Relaxed point defects in Cd2Al6Te11 (P1)

Each is one defect in a periodic cell, named by the atoms that it adds and removes. Nearby atoms may have rearranged, and its site needn't be the most stable one. Unless it was free, the lattice is the bulk crystal's, which may come from another functional.

Cd in place of one Te atom (Al18Cd7Te32, charge -1, atomic moments summing to 0.4 μB), relaxed in r2SCAN+rVV10:
57
Lattice="9.9101 -5.5771 0.0221 2.178 11.1684 0.0132 0.713 3.7095 14.9123" pbc="T T T"
Te 6.365 -2.183 0.548
Te 3.783 3.417 0.6
Te 11.114 3.428 0.573
Cd 3.684 -1.648 1.294
Cd 1.095 3.917 1.302
Cd 8.447 3.886 1.353
Te 9.749 -4.127 1.92
Te 7.144 1.455 1.969
Te 4.615 7.056 1.982
Al 7.342 -3.381 2.664
Al 4.733 2.203 2.714
Al 2.177 7.779 2.657
Te 3.599 -0.001 3.602
Te 10.921 0.025 3.608
Te 8.359 5.606 3.599
Al 1.06 0.528 4.035
Al 8.386 0.53 4.088
Al 5.83 6.11 4.102
Te 7.04 -1.66 4.64
Te 1.861 9.527 4.593
Te 4.453 3.943 4.672
Te 1.161 2.119 6.111
Te 8.388 2.23 6.104
Te 5.92 7.824 6.097
Cd 3.185 8.265 6.717
Cd 10.574 8.267 6.793
Cd 5.69 2.715 6.909
Te 1.965 5.841 7.4
Te 9.308 5.798 7.448
Te 4.496 0.207 7.487
Al 9.488 0.995 8.144
Al 6.886 6.526 8.18
Al 4.219 12.079 8.369
Te 8.372 -1.21 9.056
Te 5.619 4.463 9.118
Te 3.128 9.802 9.074
Al 5.841 -0.649 9.553
Al 10.556 4.874 9.557
Al 3.031 5.087 9.721
Te 9.238 2.67 10.216
Cd 2.112 2.763 10.194
Te 6.781 8.26 10.206
Te 5.784 1.089 11.543
Te 10.652 6.678 11.506
Te 3.283 6.951 11.613
Al 10.618 1.546 12.248
Al 8.079 7.064 12.215
Al 5.351 12.536 12.216
Te 9.592 -0.742 12.827
Te 6.94 4.861 12.873
Te 4.383 10.329 13.078
Al 7.149 -0.203 13.463
Al 4.494 5.431 13.476
Al 11.845 5.352 13.541
Te 3.068 3.299 14.062
Te 7.872 8.87 14.104
Te 10.298 3.327 14.157

Cd in place of one Te atom (Al18Cd7Te32, charge -3, atomic moments summing to 0.4 μB), relaxed in r2SCAN+rVV10:
57
Lattice="9.9101 -5.5771 0.0221 2.178 11.1684 0.0132 0.713 3.7095 14.9123" pbc="T T T"
Te 6.391 -2.197 0.549
Te 3.749 3.366 0.531
Te 11.094 3.359 0.524
Cd 3.715 -1.65 1.272
Cd 1.063 3.809 1.29
Cd 8.459 3.893 1.4
Te 9.701 -4.236 1.76
Te 7.158 1.457 1.923
Te 4.66 7.038 1.945
Al 2.218 7.77 2.617
Al 7.409 -3.311 2.703
Al 4.745 2.194 2.671
Te 10.916 0.036 3.487
Te 3.643 -0.015 3.562
Te 8.416 5.644 3.607
Al 1.077 0.557 3.926
Al 8.357 0.462 4.049
Al 5.889 6.153 4.097
Te 4.51 3.971 4.621
Te 1.96 9.499 4.565
Te 7.177 -1.718 4.703
Te 1.041 2.413 5.607
Te 8.458 2.299 5.971
Te 5.958 7.906 6.081
Cd 5.775 2.691 6.842
Cd 3.204 8.25 6.804
Te 1.948 5.783 7.342
Te 9.564 6.016 7.486
Te 4.139 0.631 7.853
Al 9.443 0.956 8.013
Al 7.103 6.649 8.116
Cd 2.731 12.546 8.097
Te 8.036 -1.181 8.491
Te 5.812 4.57 8.961
Te 3.086 9.836 9.096
Al 3.128 4.727 9.497
Al 10.496 4.714 9.507
Al 5.769 -0.485 9.551
Al 2.635 2.248 9.689
Te 9.165 2.527 10.158
Te 6.774 8.343 10.171
Cd 10.154 -2.184 10.274
Te 3.26 6.677 11.413
Te 10.512 6.519 11.528
Te 5.825 1.087 11.647
Al 5.307 12.559 12.04
Al 10.642 1.431 12.102
Al 7.975 7.077 12.184
Te 9.537 -0.818 12.829
Te 6.899 4.847 12.837
Te 4.37 10.314 12.995
Al 4.44 5.347 13.428
Al 7.09 -0.24 13.514
Al 11.843 5.267 13.512
Te 3.052 3.21 14.016
Te 10.338 3.183 14.048
Te 7.842 8.826 14.135

Al in place of one Te atom (Al19Cd6Te32, charge +1), relaxed in r2SCAN+rVV10:
57
Lattice="9.9101 -5.5771 0.0221 2.178 11.1684 0.0132 0.713 3.7095 14.9123" pbc="T T T"
Te 11.13 3.27 0.533
Te 6.34 -2.215 0.623
Te 3.722 3.355 0.598
Cd 8.439 3.875 1.286
Cd 1.054 3.833 1.375
Cd 5.846 9.448 1.353
Te 9.738 -4.224 1.972
Te 7.153 1.446 1.977
Te 4.557 7.007 1.969
Al 4.745 2.185 2.72
Al 2.146 7.742 2.717
Al 9.517 7.733 2.728
Te 3.617 -0.025 3.606
Te 8.373 5.531 3.609
Te 10.921 -0.025 3.652
Al 8.393 0.509 4.094
Al 5.848 6.067 4.064
Al 3.274 11.657 4.086
Te 7.047 -1.674 4.664
Te 4.456 3.933 4.682
Te 1.902 9.504 4.716
Te 1.179 2.224 6.067
Te 8.501 2.221 6.112
Te 5.975 7.821 6.075
Cd 5.823 2.756 6.836
Cd 3.309 8.243 6.794
Cd 10.58 8.302 6.819
Te 4.609 0.252 7.453
Te 2.033 5.847 7.461
Te 9.34 5.82 7.473
Al 9.512 0.995 8.191
Al 2.25 1.126 8.18
Al 6.931 6.593 8.189
Te 8.413 -1.215 9.093
Te 5.792 4.437 9.13
Te 3.189 10.149 9.245
Al 5.909 -0.62 9.562
Al 3.296 5.07 9.605
Al 10.485 5.021 9.674
Te 9.359 2.69 10.239
Te 2.04 2.811 10.198
Te 6.728 8.345 10.21
Te 6.003 1.161 11.501
Te 10.468 6.739 11.653
Te 3.22 6.76 11.663
Al 3.438 1.396 12.039
Al 3.889 10.621 11.963
Al 10.535 1.43 12.313
Al 7.901 7.117 12.299
Te 9.527 -0.842 12.917
Te 6.911 4.841 12.907
Al 7.112 -0.226 13.542
Al 11.695 5.134 13.502
Al 4.471 5.285 13.57
Te 3.048 3.109 14.036
Te 10.181 3.168 14.231
Te 7.683 8.95 14.157

Al in place of one Te atom (Al19Cd6Te32, charge +3), relaxed in r2SCAN+rVV10:
57
Lattice="9.9101 -5.5771 0.0221 2.178 11.1684 0.0132 0.713 3.7095 14.9123" pbc="T T T"
Al 4.136 5.258 0.141
Te 6.408 -2.165 0.562
Te 11.086 3.451 0.565
Cd 1.792 4.033 1.082
Cd 3.816 -1.52 1.233
Cd 8.45 3.886 1.449
Te 10.026 -3.92 1.896
Te 7.238 1.398 1.985
Te 4.645 7.195 2.04
Al 7.543 -3.326 2.641
Al 2.101 7.838 2.701
Al 5.122 1.939 3.305
Te 1.155 5.557 3.502
Te 8.504 5.655 3.593
Te 3.615 -0.106 3.66
Al 8.544 0.428 4.111
Al 1.094 0.598 4.053
Al 5.984 6.092 4.109
Te 7.105 -1.682 4.646
Te 1.912 9.583 4.639
Te 4.492 3.979 4.695
Te 1.166 2.242 6.098
Te 8.518 2.198 6.072
Te 5.898 7.806 6.093
Cd 3.178 8.269 6.796
Cd 5.838 2.644 6.902
Cd 10.539 8.242 6.855
Te 1.939 5.785 7.383
Te 9.272 5.772 7.448
Te 4.535 0.189 7.452
Al 9.446 0.942 8.186
Al 6.869 6.519 8.168
Al 4.291 12.104 8.171
Te 8.305 -1.234 9.109
Te 5.713 4.364 9.144
Te 3.106 9.95 9.085
Al 3.161 4.876 9.49
Al 10.485 4.9 9.584
Al 7.963 10.47 9.579
Te 1.887 2.635 10.21
Te 9.208 2.655 10.224
Te 6.619 8.243 10.201
Te 5.733 1.086 11.55
Te 3.074 6.705 11.452
Te 10.432 6.704 11.557
Al 7.86 7.035 12.198
Al 5.397 12.662 12.234
Al 10.399 1.418 12.268
Te 4.184 10.37 12.81
Te 9.35 -0.841 12.93
Al 4.37 5.095 13.02
Te 6.855 4.853 13.148
Al 11.613 5.374 13.551
Al 9.117 10.972 13.566
Te 2.891 3.289 14.136
Te 10.39 3.187 14.227
Te 7.622 8.782 14.234

Al in place of one Te atom (Al19Cd6Te32, charge +5), relaxed in r2SCAN+rVV10:
57
Lattice="9.9101 -5.5771 0.0221 2.178 11.1684 0.0132 0.713 3.7095 14.9123" pbc="T T T"
Te 6.381 -2.195 0.526
Te 3.846 3.434 0.546
Te 11.229 3.503 0.641
Cd 1.121 3.965 1.262
Cd 8.549 3.826 1.427
Cd 5.906 9.447 1.405
Te 9.784 -4.07 1.907
Te 7.171 1.43 1.928
Te 4.653 6.998 1.95
Al 7.363 -3.395 2.67
Al 4.781 2.21 2.697
Al 2.26 7.782 2.715
Te 3.649 0.006 3.589
Te 1.126 5.565 3.577
Te 8.446 5.575 3.621
Al 1.113 0.513 3.951
Al 8.496 0.453 3.998
Al 5.92 6.074 4.051
Te 7.05 -1.65 4.625
Te 4.459 3.97 4.684
Te 1.938 9.537 4.66
Te 1.194 2.248 6.006
Te 8.656 2.24 5.981
Te 5.954 7.735 6.124
Cd 5.963 2.487 6.437
Cd 10.534 8.084 6.629
Cd 3.258 8.208 6.748
Te 4.738 0.169 7.374
Te 2.101 5.708 7.48
Te 9.229 5.741 7.486
Al 4.35 11.651 7.567
Al 9.639 1.056 8.086
Al 6.856 6.58 8.267
Te 8.366 -1.162 8.891
Te 3.277 9.92 9.094
Te 5.527 4.492 9.549
Al 10.664 4.963 9.497
Al 5.832 -0.634 9.602
Al 2.689 4.905 9.924
Te 9.338 2.735 10.154
Te 6.686 8.37 10.215
Al 10.22 -1.891 10.773
Te 10.799 6.81 11.484
Te 5.92 1.101 11.578
Te 3.125 6.878 11.618
Al 8.147 7.222 12.055
Te 6.73 4.837 12.16
Al 10.533 1.736 12.321
Te 4.361 10.297 12.814
Al 5.746 12.369 12.756
Te 9.593 -0.64 13.032
Al 4.408 5.454 13.487
Al 9.203 10.847 13.596
Al 11.929 5.445 13.658
Te 3.037 3.298 14.101
Te 10.215 3.52 14.186
Te 7.821 8.706 14.159

Al in place of one Te atom (Al19Cd6Te32, charge -3), loosely relaxed in r2SCAN+rVV10:
57
Lattice="9.9101 -5.5771 0.0221 2.178 11.1684 0.0132 0.713 3.7095 14.9123" pbc="T T T"
Te 6.37 -2.185 0.554
Te 3.808 3.432 0.581
Te 11.128 3.381 0.583
Cd 3.671 -1.63 1.223
Cd 1.119 3.882 1.296
Cd 8.469 3.895 1.327
Te 9.759 -4.157 1.923
Te 7.194 1.452 1.98
Te 4.642 7.049 1.98
Al 7.362 -3.375 2.661
Al 4.763 2.202 2.688
Al 2.21 7.773 2.68
Te 3.635 -0.004 3.557
Te 10.971 -0.004 3.599
Te 8.39 5.602 3.595
Al 8.442 0.51 4.094
Al 1.102 0.554 4.067
Al 5.856 6.108 4.106
Te 1.964 9.503 4.637
Te 7.08 -1.668 4.658
Te 4.536 3.913 4.678
Te 1.257 2.157 6.086
Te 8.506 2.201 6.104
Te 5.938 7.793 6.12
Cd 8.534 -2.913 6.771
Cd 5.806 2.641 6.908
Cd 3.215 8.293 6.912
Te 4.436 0.263 7.492
Te 2.086 5.79 7.477
Te 9.37 5.817 7.462
Al 9.616 0.955 8.152
Al 6.931 6.496 8.193
Al 2.233 1.468 8.747
Te 8.341 -1.184 9.025
Te 5.739 4.377 9.101
Te 3.253 10.06 9.071
Al 5.822 -0.577 9.518
Al 10.668 4.891 9.554
Al 3.015 4.391 9.725
Te 9.344 2.663 10.191
Te 6.792 8.274 10.175
Al 1.053 2.952 10.436
Te 5.723 1.109 11.515
Te 3.309 6.68 11.454
Te 10.55 6.647 11.56
Al 2.905 1.677 11.681
Al 10.722 1.479 12.182
Al 7.992 7.039 12.222
Te 9.543 -0.728 12.862
Te 6.906 4.838 12.925
Te 4.454 10.524 12.927
Al 7.082 -0.16 13.407
Al 11.928 5.334 13.498
Al 4.438 5.396 13.484
Te 3.07 3.262 14.011
Te 10.398 3.277 14.093
Te 7.858 8.875 14.101

Al in place of one Te atom (Al19Cd6Te32, charge +2, atomic moments summing to 0.4 μB), relaxed in r2SCAN+rVV10:
57
Lattice="9.9101 -5.5771 0.0221 2.178 11.1684 0.0132 0.713 3.7095 14.9123" pbc="T T T"
Al 4.296 5.378 0.084
Te 6.422 -2.148 0.58
Te 11.083 3.446 0.56
Cd 2.087 3.665 0.624
Cd 3.819 -1.479 1.213
Cd 8.453 3.862 1.445
Te 9.979 -3.984 1.922
Te 7.208 1.395 1.969
Te 4.659 7.239 2.069
Al 7.523 -3.362 2.648
Al 2.071 7.767 2.678
Al 5.103 1.949 3.303
Te 1.145 5.431 3.292
Te 8.481 5.624 3.602
Te 3.608 -0.1 3.671
Al 8.593 0.386 4.045
Al 1.06 0.54 4.055
Al 5.969 6.089 4.12
Te 7.108 -1.687 4.633
Te 1.899 9.507 4.641
Te 4.467 3.985 4.705
Te 8.53 2.145 6.034
Te 1.156 2.206 6.091
Te 5.903 7.806 6.106
Cd 3.178 8.246 6.816
Cd 10.538 8.248 6.845
Cd 5.857 2.657 6.894
Te 1.956 5.756 7.388
Te 9.272 5.773 7.436
Te 4.543 0.197 7.461
Al 9.463 0.932 8.17
Al 6.875 6.524 8.185
Al 4.295 12.112 8.188
Te 8.31 -1.237 9.105
Te 5.722 4.369 9.148
Te 3.1 9.954 9.088
Al 3.17 4.891 9.544
Al 10.473 4.896 9.578
Al 7.97 10.479 9.595
Te 1.893 2.645 10.218
Te 9.169 2.666 10.184
Te 6.631 8.253 10.21
Te 5.764 1.12 11.542
Te 3.052 6.706 11.464
Te 10.371 6.643 11.596
Al 10.42 1.455 12.205
Al 3.257 1.566 12.242
Al 7.788 6.986 12.247
Te 4.213 10.426 12.781
Te 9.391 -0.811 12.906
Te 6.577 4.942 13.178
Al 6.999 -0.144 13.535
Al 11.622 5.339 13.575
Al 4.107 5.61 13.675
Te 10.454 3.123 14.247
Te 2.875 3.282 14.164
Te 7.703 8.834 14.213

Al in place of one Te atom (Al19Cd6Te32, charge -2, atomic moments summing to 0.3 μB), relaxed in r2SCAN+rVV10:
57
Lattice="9.9101 -5.5771 0.0221 2.178 11.1684 0.0132 0.713 3.7095 14.9123" pbc="T T T"
Te 6.382 -2.186 0.553
Te 3.796 3.44 0.588
Te 11.114 3.408 0.566
Cd 3.72 -1.645 1.307
Cd 1.097 3.901 1.272
Cd 8.452 3.898 1.336
Te 9.742 -4.145 1.879
Te 7.156 1.463 1.97
Te 4.636 7.055 1.977
Al 2.193 7.774 2.646
Al 7.357 -3.378 2.666
Al 4.736 2.21 2.699
Te 3.62 0.009 3.607
Te 10.933 0.015 3.577
Te 8.373 5.606 3.597
Al 1.067 0.518 3.99
Al 8.404 0.531 4.084
Al 5.841 6.112 4.101
Te 7.059 -1.655 4.644
Te 1.902 9.506 4.599
Te 4.486 3.939 4.672
Te 1.161 2.174 5.987
Te 8.443 2.228 6.099
Te 5.931 7.807 6.106
Cd 8.441 -2.865 6.808
Cd 3.202 8.276 6.79
Cd 5.737 2.695 6.901
Te 4.507 0.221 7.444
Te 2.002 5.825 7.412
Te 9.351 5.822 7.445
Al 9.529 0.986 8.151
Al 6.92 6.524 8.188
Al 2.088 1.143 8.305
Te 3.211 9.943 9.037
Te 8.351 -1.176 9.076
Te 5.668 4.437 9.103
Al 10.627 4.907 9.546
Al 5.816 -0.585 9.55
Al 3.036 4.849 9.694
Al 1.824 2.724 10.237
Te 9.294 2.697 10.193
Te 6.787 8.277 10.189
Te 10.632 6.691 11.517
Te 3.283 6.834 11.537
Te 5.719 1.112 11.561
Al 5.192 12.689 12.115
Al 10.643 1.525 12.214
Al 8.061 7.056 12.203
Te 9.569 -0.728 12.824
Te 6.923 4.861 12.881
Te 4.406 10.374 13.043
Al 7.124 -0.176 13.425
Al 11.877 5.343 13.509
Al 4.473 5.419 13.488
Te 3.077 3.314 14.144
Te 10.322 3.316 14.117
Te 7.876 8.874 14.092

Al in place of one Cd atom (Al37Cd11Te66, charge +1), relaxed in r2SCAN+rVV10:
114
Lattice="-9.5107 -11.1731 -0.0323 -0.713 -3.7095 -14.9123 17.2428 -5.5723 0.0412" pbc="T T T"
Te 3.438 -17.006 -14.377
Te 0.878 -11.449 -14.362
Te -1.686 -5.85 -14.351
Te -6.625 -11.45 -14.312
Te 8.214 -11.43 -14.331
Te 5.643 -5.864 -14.334
Al 8.1 -16.553 -13.576
Cd 0.754 -16.548 -13.609
Cd -1.794 -10.965 -13.6
Cd 5.527 -10.959 -13.576
Cd 12.882 -10.954 -13.582
Cd 2.968 -5.397 -13.596
Te 6.902 -18.851 -12.97
Te -3.105 -13.395 -12.985
Te 4.269 -13.418 -12.977
Te 11.645 -13.422 -12.958
Te 1.702 -7.837 -12.963
Te 9.034 -7.841 -12.955
Al 4.395 -18.204 -12.263
Al 9.241 -12.659 -12.262
Al -5.499 -12.663 -12.201
Al 1.845 -12.664 -12.247
Al -0.712 -7.084 -12.247
Al 6.619 -7.084 -12.22
Te 8.035 -14.926 -11.466
Te -6.613 -14.877 -11.341
Te 0.69 -14.851 -11.343
Te -1.854 -9.274 -11.323
Te 5.474 -9.273 -11.303
Te 12.831 -9.252 -11.315
Al -1.848 -14.355 -10.871
Al 5.476 -14.373 -10.868
Al -4.384 -8.768 -10.859
Al 2.935 -8.78 -10.847
Al 10.275 -8.777 -10.846
Al 0.391 -3.163 -10.84
Te 4.124 -16.526 -10.261
Te 8.909 -10.971 -10.272
Te -5.773 -10.923 -10.257
Te 1.569 -10.947 -10.267
Te 6.313 -5.357 -10.252
Te -1.015 -5.312 -10.311
Te -9.075 -12.656 -8.853
Te -4.313 -7.064 -8.853
Te -1.748 -12.667 -8.846
Te 5.631 -12.678 -8.849
Te 3.007 -7.084 -8.826
Te 10.336 -7.096 -8.814
Cd 5.462 -17.757 -8.1
Cd -4.436 -12.188 -8.11
Cd 2.904 -12.182 -8.122
Cd 10.233 -12.158 -8.084
Cd 0.306 -6.574 -8.132
Cd 7.638 -6.591 -8.094
Te 1.666 -14.665 -7.496
Te 8.991 -14.64 -7.481
Te -0.905 -9.07 -7.504
Te 6.425 -9.086 -7.463
Te 13.758 -9.069 -7.457
Te 3.848 -3.502 -7.475
Al -0.748 -13.918 -6.759
Al -3.312 -8.318 -6.771
Al 6.583 -13.91 -6.723
Al 4.011 -8.329 -6.739
Al 11.347 -8.319 -6.721
Al 1.441 -2.747 -6.74
Te 5.427 -16.084 -5.818
Te -4.462 -10.489 -5.841
Te 2.86 -10.508 -5.835
Te 10.189 -10.492 -5.801
Te 0.279 -4.918 -5.837
Te 7.608 -4.921 -5.81
Al 2.899 -15.525 -5.353
Al -6.994 -9.965 -5.402
Al 0.331 -9.95 -5.367
Al -2.243 -4.36 -5.361
Al 7.666 -9.943 -5.325
Al 5.085 -4.362 -5.331
Te -8.271 -12.201 -4.75
Te -0.944 -12.199 -4.737
Te 6.39 -12.191 -4.677
Te -3.508 -6.616 -4.734
Te 3.824 -6.621 -4.704
Te 11.15 -6.611 -4.689
Te 2.906 -13.746 -3.396
Te 10.228 -13.738 -3.402
Te 0.326 -8.178 -3.4
Te 15 -8.159 -3.358
Te 5.087 -2.578 -3.376
Te 7.663 -8.22 -3.323
Al 0.345 -13.388 -2.699
Al 7.683 -13.439 -2.685
Al -2.23 -7.796 -2.692
Al 5.097 -7.806 -2.66
Al 12.447 -7.795 -2.661
Al 2.529 -2.23 -2.685
Te 6.607 -15.653 -2.016
Te 4.048 -10.052 -2.023
Te -3.343 -9.997 -1.966
Te 11.389 -10.048 -2.012
Te 1.457 -4.466 -2.037
Te 8.797 -4.457 -2.02
Al -5.797 -9.49 -1.452
Al 4.172 -15.069 -1.422
Al 1.606 -9.495 -1.418
Al 8.984 -9.483 -1.355
Al -0.969 -3.896 -1.414
Al 6.369 -3.899 -1.4
Te -7.221 -11.589 -0.826
Te 0.118 -11.571 -0.818
Te -2.45 -5.986 -0.805
Te 4.889 -5.983 -0.787
Te 12.213 -5.983 -0.778
Te 7.562 -11.661 -0.687

One Cd vacancy (Al36Cd11Te66, charge -2), relaxed in r2SCAN+rVV10:
113
Lattice="-9.5107 -11.1731 -0.0323 -0.713 -3.7095 -14.9123 17.2428 -5.5723 0.0412" pbc="T T T"
Te -6.446 -11.445 -14.372
Te -1.691 -5.868 -14.36
Te 3.501 -17.028 -14.345
Te 0.89 -11.454 -14.348
Te 8.226 -11.433 -14.345
Te 5.644 -5.854 -14.336
Cd 0.836 -16.556 -13.596
Cd -1.789 -10.963 -13.6
Cd 5.543 -10.997 -13.577
Cd 2.961 -5.362 -13.574
Cd 8.11 -16.557 -13.549
Cd 12.88 -10.928 -13.543
Te -3.047 -13.412 -12.965
Te 1.709 -7.832 -12.967
Te 6.868 -19.001 -12.939
Te 4.28 -13.432 -12.946
Te 11.619 -13.394 -12.936
Te 9.052 -7.819 -12.933
Al -5.475 -12.666 -12.253
Al 4.483 -18.152 -12.154
Al 1.874 -12.678 -12.236
Al 9.192 -12.656 -12.223
Al -0.709 -7.073 -12.241
Al 6.63 -7.08 -12.227
Te 0.744 -14.873 -11.312
Te -6.62 -14.846 -11.342
Te 8.032 -14.824 -11.318
Te -1.865 -9.269 -11.331
Te 5.478 -9.272 -11.317
Te 12.835 -9.227 -11.293
Al -1.793 -14.361 -10.863
Al -4.404 -8.761 -10.851
Al 2.941 -8.771 -10.852
Al 5.46 -14.434 -10.804
Al 10.308 -8.755 -10.816
Al 0.363 -3.097 -10.773
Te -5.787 -10.931 -10.288
Te 1.576 -10.942 -10.271
Te 8.925 -10.921 -10.252
Te 6.342 -5.356 -10.254
Te -0.979 -5.34 -10.293
Te 4.351 -16.628 -10.091
Te -9.322 -12.683 -8.789
Te -1.749 -12.659 -8.845
Te 5.606 -12.649 -8.845
Te 3.009 -7.081 -8.827
Te 10.386 -7.076 -8.791
Te -4.307 -7.041 -8.849
Cd -4.464 -12.182 -8.14
Cd 2.92 -12.203 -8.125
Cd 10.223 -12.171 -8.071
Cd 0.297 -6.551 -8.106
Cd 7.695 -6.6 -8.104
Te 1.67 -14.656 -7.468
Te 8.981 -14.647 -7.481
Te -0.91 -9.066 -7.494
Te 6.43 -9.069 -7.471
Te 13.875 -8.866 -7.465
Te 3.837 -3.494 -7.484
Al -0.725 -13.893 -6.759
Al -3.325 -8.305 -6.766
Al 1.381 -2.727 -6.847
Al 6.519 -13.975 -6.746
Al 4.022 -8.319 -6.745
Al 11.479 -8.331 -6.723
Te 5.385 -16.179 -6.113
Te -4.483 -10.486 -5.868
Te 2.858 -10.493 -5.845
Te 10.211 -10.468 -5.815
Te 0.288 -4.905 -5.82
Te 7.62 -4.899 -5.827
Al -2.263 -4.323 -5.45
Al 3.022 -15.543 -5.375
Al -7.019 -9.944 -5.4
Al 0.338 -9.934 -5.364
Al 5.095 -4.347 -5.364
Al 7.686 -9.957 -5.342
Te -8.254 -12.212 -4.787
Te -0.925 -12.185 -4.72
Te 6.412 -12.202 -4.728
Te -3.491 -6.6 -4.739
Te 3.833 -6.603 -4.715
Te 11.186 -6.592 -4.705
Te 2.933 -13.753 -3.402
Te 10.251 -13.745 -3.386
Te 0.347 -8.17 -3.393
Te 7.681 -8.17 -3.383
Te 15.015 -8.166 -3.378
Te 5.1 -2.585 -3.388
Al 0.392 -13.384 -2.699
Al 7.69 -13.38 -2.692
Al -2.219 -7.796 -2.715
Al 5.129 -7.797 -2.686
Al 12.467 -7.78 -2.685
Al 2.535 -2.201 -2.716
Te 6.626 -15.62 -2.064
Te -3.278 -10.037 -2.055
Te 4.059 -10.033 -2.036
Te 11.397 -10.021 -2.017
Te 1.48 -4.439 -2.031
Te 8.814 -4.442 -2.017
Al 4.21 -15.053 -1.411
Al -5.713 -9.475 -1.443
Al 1.628 -9.486 -1.414
Al 8.965 -9.481 -1.399
Al -0.964 -3.885 -1.441
Al 6.384 -3.888 -1.402
Te -7.173 -11.573 -0.846
Te 0.164 -11.577 -0.804
Te 7.5 -11.572 -0.796
Te -2.419 -5.987 -0.823
Te 4.919 -5.985 -0.798
Te 12.255 -5.979 -0.785

Cd in place of one Al atom (Al35Cd13Te66, charge -1), relaxed in r2SCAN+rVV10:
114
Lattice="-9.5107 -11.1731 -0.0323 -0.713 -3.7095 -14.9123 17.2428 -5.5723 0.0412" pbc="T T T"
Te 3.479 -17.02 -14.356
Te -6.45 -11.46 -14.382
Te 0.883 -11.448 -14.357
Te 8.229 -11.45 -14.33
Te -1.691 -5.886 -14.305
Te 5.643 -5.866 -14.34
Cd 0.8 -16.566 -13.603
Cd 8.119 -16.558 -13.585
Cd -1.804 -10.958 -13.624
Cd 5.551 -10.97 -13.591
Cd 12.866 -10.966 -13.59
Cd 2.959 -5.393 -13.601
Te 6.861 -19.007 -12.953
Te -3.048 -13.42 -12.977
Te 4.282 -13.413 -12.969
Te 1.701 -7.843 -12.955
Te 9.032 -7.834 -12.953
Te 11.622 -13.425 -12.938
Al -5.476 -12.685 -12.27
Al 4.443 -18.248 -12.243
Al 1.862 -12.673 -12.249
Al 9.21 -12.667 -12.218
Al -0.716 -7.098 -12.207
Al 6.62 -7.084 -12.228
Te -6.626 -14.875 -11.36
Te 0.722 -14.866 -11.334
Te 8.053 -14.854 -11.314
Te -1.86 -9.302 -11.32
Te 5.486 -9.282 -11.319
Te 12.793 -9.265 -11.33
Al -1.813 -14.362 -10.868
Al 5.518 -14.355 -10.856
Al -4.392 -8.784 -10.855
Al 2.951 -8.785 -10.855
Al 10.267 -8.763 -10.832
Al 0.353 -3.195 -10.836
Te 4.155 -16.513 -10.281
Te -5.757 -10.961 -10.297
Te 1.579 -10.95 -10.275
Te 6.311 -5.348 -10.268
Te 8.91 -10.94 -10.248
Te -1.003 -5.368 -10.246
Te -9.064 -12.687 -8.846
Te -1.71 -12.667 -8.847
Te 5.598 -12.661 -8.832
Te -4.302 -7.118 -8.818
Te 3.027 -7.1 -8.843
Te 10.308 -7.049 -8.83
Cd 5.45 -17.795 -8.116
Cd -4.416 -12.187 -8.146
Cd 2.9 -12.17 -8.108
Cd 10.247 -12.163 -8.082
Cd 0.335 -6.565 -8.072
Cd 7.629 -6.578 -8.102
Te 13.698 -9.054 -7.593
Te 1.689 -14.661 -7.488
Te 9.016 -14.654 -7.471
Te -0.898 -9.079 -7.489
Te 6.432 -9.076 -7.475
Te 3.92 -3.506 -7.517
Al -0.722 -13.913 -6.757
Al 11.383 -8.286 -6.763
Al 1.49 -2.811 -6.767
Al 6.603 -13.911 -6.747
Al -3.315 -8.366 -6.707
Al 4.021 -8.327 -6.749
Te 5.448 -16.081 -5.845
Te -4.475 -10.561 -5.849
Te 2.869 -10.498 -5.825
Te 10.211 -10.46 -5.824
Te 0.474 -4.972 -5.802
Te 7.631 -4.913 -5.811
Al -6.991 -9.977 -5.377
Al 0.341 -9.94 -5.359
Al 2.928 -15.537 -5.349
Al 7.691 -9.935 -5.346
Al 5.102 -4.364 -5.35
Cd -2.215 -4.334 -5.332
Te -8.244 -12.24 -4.777
Te -0.922 -12.201 -4.729
Te 6.422 -12.19 -4.719
Te -3.587 -6.732 -4.691
Te 3.855 -6.628 -4.708
Te 11.185 -6.609 -4.687
Te 2.93 -13.754 -3.392
Te 10.241 -13.766 -3.374
Te 0.323 -8.178 -3.392
Te 7.691 -8.168 -3.374
Te 5.093 -2.595 -3.383
Te 15.03 -8 -3.231
Al 0.373 -13.391 -2.7
Al 7.694 -13.379 -2.671
Al -2.262 -7.852 -2.715
Al 5.137 -7.81 -2.679
Al 2.527 -2.24 -2.688
Al 12.488 -7.772 -2.619
Te 6.627 -15.611 -2.028
Te -3.28 -10.099 -1.991
Te 4.053 -10.041 -2.029
Te 11.405 -10.025 -2.013
Te 1.451 -4.458 -2.003
Te 8.806 -4.453 -2.02
Al 4.194 -15.077 -1.402
Al -5.713 -9.511 -1.438
Al 1.617 -9.481 -1.425
Al 8.98 -9.48 -1.401
Al -0.994 -3.87 -1.419
Al 6.374 -3.901 -1.405
Te -7.203 -11.59 -0.842
Te 0.158 -11.579 -0.813
Te 7.49 -11.555 -0.795
Te -2.433 -6.003 -0.842
Te 4.905 -5.991 -0.798
Te 12.181 -5.947 -0.749
